Relaxed structures: Cmc21 MoP2(010) on Fm-3m Cu(100)

5 cells of MoP2(010) on 12 of Cu(100), with [20-1] along [01-2]; the film is strained by +1.2% and −4.0% in the plane and +0.8% along its normal. The learned potential PET-MAD placed the film on the substrate, for up to three pairs of terminations. DFT then relaxed up to 6 Å on each side of the interface, with the rest of the substrate held and the rest of the film rigid, and the same atoms of each slab alone.

The interface (84 Cu, 30 Mo and 60 P atoms), relaxed in r2SCAN+rVV10:
174
Lattice="2.5239 7.5718 0 -10.0957 0 0 0 0 43.2" pbc="T T F"
Cu -7.572 2.523 7.568
Cu -5.048 2.523 7.568
Cu -2.524 2.523 7.568
Cu 0 2.523 7.568
Cu -7.572 5.047 7.568
Cu -5.048 5.047 7.568
Cu -2.524 5.047 7.568
Cu 0 5.047 7.568
Cu -5.048 7.57 7.568
Cu -2.524 7.57 7.568
Cu 0 7.57 7.568
Cu 2.524 7.57 7.568
Cu -8.834 1.261 9.286
Cu -6.31 1.261 9.286
Cu -3.787 1.261 9.286
Cu -1.263 1.261 9.286
Cu -6.311 3.784 9.286
Cu -3.787 3.784 9.286
Cu -1.263 3.784 9.286
Cu 1.261 3.784 9.286
Cu -6.311 6.308 9.286
Cu -3.787 6.308 9.286
Cu -1.263 6.308 9.286
Cu 1.261 6.308 9.286
Cu -7.571 0.001 11.064
Cu -5.047 0.001 11.064
Cu -2.523 0.001 11.064
Cu 0.001 0.001 11.064
Cu -7.571 2.525 11.064
Cu -5.047 2.525 11.064
Cu -2.523 2.525 11.064
Cu 0.001 2.525 11.064
Cu -7.571 5.049 11.064
Cu -5.047 5.049 11.064
Cu -2.523 5.049 11.064
Cu 0.001 5.049 11.064
Cu -8.834 1.262 12.818
Cu -6.31 1.262 12.818
Cu -3.786 1.262 12.818
Cu -1.262 1.262 12.818
Cu -6.31 3.786 12.818
Cu -3.786 3.786 12.818
Cu -1.262 3.786 12.818
Cu 1.262 3.786 12.818
Cu -6.31 6.31 12.818
Cu -3.786 6.31 12.818
Cu -1.262 6.31 12.818
Cu 1.262 6.31 12.818
Cu -7.589 0.016 14.599
Cu -5.055 0.009 14.585
Cu -2.509 0.008 14.586
Cu -7.578 2.524 14.632
Cu -5.073 2.511 14.583
Cu -2.516 2.533 14.619
Cu 0.014 2.524 14.596
Cu -7.574 5.017 14.628
Cu -5.063 5.034 14.569
Cu -2.493 5.06 14.615
Cu 0.029 5.062 14.594
Cu -7.571 7.553 14.611
Cu -3.843 3.803 16.311
Cu -3.793 6.313 16.315
Cu -8.875 1.263 16.421
Cu -6.334 1.251 16.408
Cu -3.837 1.26 16.368
Cu -1.259 1.257 16.372
Cu -1.146 3.828 16.366
Cu -6.303 6.242 16.361
Cu 1.265 6.296 16.411
Cu -1.195 6.39 16.388
Cu -6.3 3.725 16.465
Cu -8.806 3.76 16.481
Cu -2.563 2.635 17.915
Cu -2.424 5.102 17.94
Cu -5.145 7.389 18.098
Cu -5.086 0.001 18.211
Cu -0.004 0.021 18.161
Cu -7.442 5.083 18.181
Cu -2.617 0.157 18.302
Cu -7.621 2.29 18.305
Cu -5.016 2.495 18.295
Cu -4.949 4.964 18.274
Cu 0.034 5.094 18.31
Cu -0.082 2.538 18.355
P 1.246 6.623 19.808
P -6.655 0.622 19.892
P -3.259 5.157 19.938
P -2.247 2.112 19.964
P -7.779 3.761 19.955
Mo -8.539 1.716 21.118
Mo -2.991 0.18 21.203
Mo -4.012 3.23 21.202
Mo 0.509 4.755 21.198
Mo -5.029 6.259 21.169
P -0.688 2.644 21.324
P -7.308 7.189 21.297
P -5.224 1.136 21.38
P -6.245 4.143 21.374
P -1.741 5.67 21.366
P -7.559 0.369 22.948
P -2.989 1.879 22.992
P -8.552 3.369 22.961
P -4.025 4.921 22.979
P 0.535 6.42 22.988
Mo -0.728 0.95 23.186
Mo -6.293 2.459 23.21
Mo -1.747 3.98 23.202
Mo -7.308 5.494 23.188
Mo -2.765 7.01 23.203
P -4.445 1.399 24.472
P 0.101 2.907 24.459
P -5.464 4.428 24.47
P -0.917 5.941 24.47
P -6.461 7.453 24.454
P -1.647 0.637 25.51
P -7.2 2.151 25.51
P -2.656 3.666 25.51
P -8.209 5.18 25.51
P -3.666 6.694 25.51
Mo -8.06 0.201 26.75
Mo -3.517 1.716 26.75
Mo 1.026 3.23 26.75
Mo -4.527 4.744 26.75
Mo 0.016 6.259 26.75
P -0.213 1.141 27.014
P -5.766 2.656 27.014
P -1.223 4.17 27.014
P -6.776 5.684 27.014
P -2.233 7.199 27.014
P -2.486 0.384 28.575
P -8.039 1.898 28.575
P -3.496 3.413 28.575
P 1.047 4.927 28.575
P -4.505 6.441 28.575
Mo -5.791 0.955 28.838
Mo -1.248 2.47 28.838
Mo -6.8 3.984 28.838
Mo -2.257 5.498 28.838
Mo 2.286 7.013 28.838
P -9.473 1.395 30.077
P -4.93 2.909 30.077
P -0.387 4.424 30.077
P -5.94 5.938 30.077
P -1.397 7.452 30.077
P -6.72 0.639 31.126
P -2.177 2.154 31.126
P -7.729 3.668 31.126
P -3.186 5.183 31.126
P 1.357 6.697 31.126
Mo -3.01 0.195 32.376
Mo -8.562 1.709 32.376
Mo -4.019 3.224 32.376
Mo 0.524 4.738 32.376
Mo -5.029 6.252 32.376
P -5.268 1.124 32.606
P -0.724 2.638 32.606
P -6.277 4.153 32.606
P -1.734 5.667 32.606
P -7.287 7.181 32.606
P -7.55 0.362 34.296
Mo -0.721 0.959 34.347
P -3.007 1.876 34.296
Mo -6.274 2.474 34.347
P -8.56 3.391 34.296
Mo -1.731 3.988 34.347
P -4.017 4.905 34.296
Mo -7.283 5.502 34.347
P 0.526 6.42 34.296
Mo -2.74 7.017 34.347
P -4.529 1.368 35.763
P 0.015 2.883 35.763
P -5.538 4.397 35.763
P -0.995 5.911 35.763
P -6.548 7.426 35.763

The strained slab of Cmc21 MoP2(010) alone (30 Mo and 60 P atoms), relaxed in r2SCAN+rVV10:
90
Lattice="2.5239 7.5718 0 -10.0957 0 0 0 0 30.24" pbc="T T F"
P -6.747 0.629 7.142
P -2.204 2.144 7.142
P -7.757 3.658 7.142
P -3.214 5.173 7.142
P 1.329 6.687 7.142
Mo -2.957 0.207 8.506
Mo -8.509 1.721 8.506
Mo -3.966 3.235 8.506
Mo 0.577 4.75 8.506
Mo -4.976 6.264 8.506
P -5.264 1.117 8.658
P -0.721 2.631 8.658
P -6.274 4.146 8.658
P -1.731 5.66 8.658
P -7.284 7.175 8.658
P -7.541 0.356 10.308
P -2.998 1.87 10.308
P -8.55 3.385 10.308
P -4.007 4.899 10.308
P 0.536 6.414 10.308
Mo -0.736 0.947 10.52
Mo -6.289 2.461 10.52
Mo -1.746 3.976 10.52
Mo -7.298 5.49 10.52
Mo -2.755 7.004 10.52
P -4.442 1.394 11.791
P 0.101 2.909 11.791
P -5.452 4.423 11.791
P -0.909 5.938 11.791
P -6.462 7.452 11.791
P -1.638 0.636 12.835
P -7.191 2.15 12.835
P -2.648 3.664 12.835
P -8.2 5.179 12.835
P -3.657 6.693 12.835
Mo -8.052 0.2 14.075
Mo -3.509 1.714 14.075
Mo 1.034 3.229 14.075
Mo -4.518 4.743 14.075
Mo 0.025 6.258 14.075
P -0.205 1.14 14.339
P -5.757 2.654 14.339
P -1.214 4.169 14.339
P -6.767 5.683 14.339
P -2.224 7.197 14.339
P -2.478 0.383 15.899
P -8.03 1.897 15.899
P -3.487 3.411 15.899
P 1.056 4.926 15.899
P -4.497 6.44 15.899
Mo -5.782 0.954 16.162
Mo -1.239 2.468 16.162
Mo -6.792 3.983 16.162
Mo -2.249 5.497 16.162
Mo 2.294 7.011 16.162
P -9.465 1.394 17.402
P -4.922 2.908 17.402
P -0.379 4.422 17.402
P -5.931 5.937 17.402
P -1.388 7.451 17.402
P -6.711 0.638 18.451
P -2.168 2.152 18.451
P -7.721 3.667 18.451
P -3.178 5.181 18.451
P 1.365 6.696 18.451
Mo -3.001 0.194 19.701
Mo -8.554 1.708 19.701
Mo -4.01 3.222 19.701
Mo 0.533 4.737 19.701
Mo -5.02 6.251 19.701
P -5.259 1.123 19.931
P -0.716 2.637 19.931
P -6.269 4.151 19.931
P -1.725 5.666 19.931
P -7.278 7.18 19.931
P -7.542 0.361 21.621
P -2.999 1.875 21.621
P -8.551 3.389 21.621
P -4.008 4.904 21.621
P 0.535 6.418 21.621
Mo -0.713 0.958 21.672
Mo -6.265 2.472 21.672
Mo -1.722 3.987 21.672
Mo -7.275 5.501 21.672
Mo -2.732 7.016 21.672
P -4.52 1.367 23.087
P 0.023 2.881 23.087
P -5.53 4.396 23.087
P -0.987 5.91 23.087
P -6.539 7.425 23.087
